Relaxed structures from a DFT study of an O vacancy holding one H in amorphous In-Ga-Zn oxide (In:Ga:Zn = 1:1:2)

They can include metastable forms and reference structures, such as a clean host or a free molecule. Learned potentials proposed many of the starting structures, and made any amorphous part.

A periodic cell (Ga18HIn18O89Zn36, charge +1), relaxed in HSE06:
162
Lattice="12.7859 0 0 0 12.7859 0 0 0 12.7859" pbc="T T T"
O 6.003 6.262 0.026
O 11.064 7.609 0.06
Ga 12.74 8.402 0.113
In 4.884 10.184 0.201
Zn 11.125 11.352 0.281
O 12.75 10.218 0.411
O 2.982 5.604 0.495
O 4.908 12.227 0.545
In 11.457 2.026 0.607
O 6.902 9.578 0.644
In 10.552 5.529 0.818
Zn 7.258 7.598 0.796
O 9.705 10.115 0.763
O 6.626 2.522 0.994
Zn 8.386 3.374 0.994
O 7.945 12.482 1.023
In 1.033 5.499 1.143
O 1.584 12.659 1.242
O 11.247 0.13 1.429
Ga 1.312 10.865 1.435
Zn 6.322 0.589 1.544
O 0.79 7.576 1.491
O 3.075 10.284 1.485
Ga 8.14 10.75 1.479
O 10.249 3.442 1.555
O 8.969 6.911 1.592
In 4.523 6.385 1.687
Zn 10.082 8.493 1.707
O 0.265 2.465 1.936
O 11.895 5.587 2.395
Zn 4.011 11.94 2.392
O 6.293 7.238 2.555
O 4.765 4.591 2.668
Zn 6.239 3.392 2.899
O 8.018 4.226 2.934
In 1.453 1.061 2.978
O 1.648 4.668 2.998
Zn 7.926 6.131 3.087
Zn 12.464 7.258 3.126
O 0.927 10.194 3.12
Ga 11.019 0.334 3.193
O 3.228 2.12 3.196
Zn 12.522 3.841 3.164
O 3.282 7.306 3.178
O 8.073 10.18 3.237
O 5.506 0.156 3.254
Ga 3.295 3.894 3.449
In 3.029 9.316 3.394
O 5.024 10.088 3.399
Zn 9.731 3.445 3.497
O 11.04 8.583 3.457
O 9.596 1.41 3.634
Ga 12.108 10.048 3.946
O 10.808 11.406 3.898
O 2.781 12.443 3.921
In 6.419 8.651 4.044
O 12.479 0.937 4.177
Zn 2.175 6.168 4.256
Ga 4.315 1.141 4.497
O 5.657 2.556 4.583
O 11.241 3.861 4.631
Ga 9.098 10.892 4.551
Zn 5.912 11.473 4.634
O 8.159 7.295 4.681
O 0.431 6.672 4.883
O 3.178 4.697 5.18
Zn 9.821 8.169 5.205
Ga 8.931 1.192 5.301
O 2.923 9.658 5.45
O 8.307 12.294 5.498
Zn 11.742 5.415 5.572
O 6.829 9.966 5.648
O 5.22 7.501 5.736
O 12.617 9.673 5.67
Zn 2.916 11.603 5.704
O 4.811 12.497 5.825
O 8.194 2.75 5.904
Ga 12.216 1.258 5.955
O 3.321 1.789 6.01
O 9.762 9.982 6.016
Ga 6.391 3.134 6.128
Zn 4.592 5.643 6.135
Zn 7.213 6.571 6.199
O 11.046 7.197 6.347
O 10.411 1.456 6.476
O 6.387 4.921 6.481
In 0.519 7.961 6.524
Ga 3.876 8.547 6.534
O 12.724 12.535 6.831
In 2.513 3.445 6.88
O 0.492 2.374 6.956
Zn 9.624 3.431 6.962
O 2.46 7.516 7.11
In 11.671 10.827 7.056
Zn 8.523 11.263 7.224
Ga 6.609 9.257 7.313
O 10.963 4.674 7.397
In 4.317 0.716 7.606
O 7.682 7.754 7.648
O 2.62 11.992 7.629
O 5.775 2.405 7.741
O 1.084 4.801 7.662
O 3.868 4.933 7.887
O 4.875 9.226 7.922
Zn 1.256 0.763 8.029
In 10.864 6.587 8.257
O 10.207 11.537 8.293
O 7.955 0.298 8.543
In 9.985 0.818 8.485
O 0.3 10.047 8.511
O 7.377 10.411 8.518
O 2.848 2.012 8.598
In 12.404 3.551 8.557
O 0.043 7.286 8.554
In 2.257 6.121 8.653
O 9.147 2.792 8.825
Ga 1.75 11.111 9.028
O 11.732 1.48 9.228
In 7.123 2.088 9.244
Zn 5.229 4.733 9.191
O 5.179 12.424 9.211
Zn 4.577 10.48 9.38
Zn 7.478 7.506 9.467
Ga 12.582 8.748 9.71
Ga 6.973 11.863 9.66
O 10.761 8.929 9.887
O 1.131 12.626 9.863
O 6.205 6.187 10.008
O 2.829 10.087 10.042
O 10.196 6.071 10.136
Zn 10.109 10.792 10.12
Ga 3.127 2.544 10.308
O 3.189 6.667 10.376
H 11.003 5.69 10.526
Ga 12.344 0.417 10.591
O 7.338 3.63 10.661
O 1.893 3.866 10.661
In 9.53 3.516 10.774
O 4.605 3.652 10.77
O 8.41 11.473 10.887
O 5.764 10.685 10.984
O 6.681 0.988 11.074
Zn 0.041 3.687 11.144
Zn 2.636 8.483 11.115
O 8.057 8.049 11.185
O 0.704 8.298 11.217
O 11.234 11.93 11.214
Zn 5.025 7.093 11.272
Zn 9.951 7.861 11.314
Zn 4.933 0.006 11.394
O 3.394 1.214 11.522
Zn 3.169 5.02 11.534
Zn 7.514 9.866 11.539
Zn 7.235 5.394 11.586
O 0.116 1.682 11.861
Zn 6 2.75 11.938
O 9.743 1.845 11.989
Zn 8.451 0.362 12.054
O 4.153 8.42 12.316
O 8.966 4.815 12.359
Zn 1.819 0.874 12.459
O 12.352 4.822 12.582
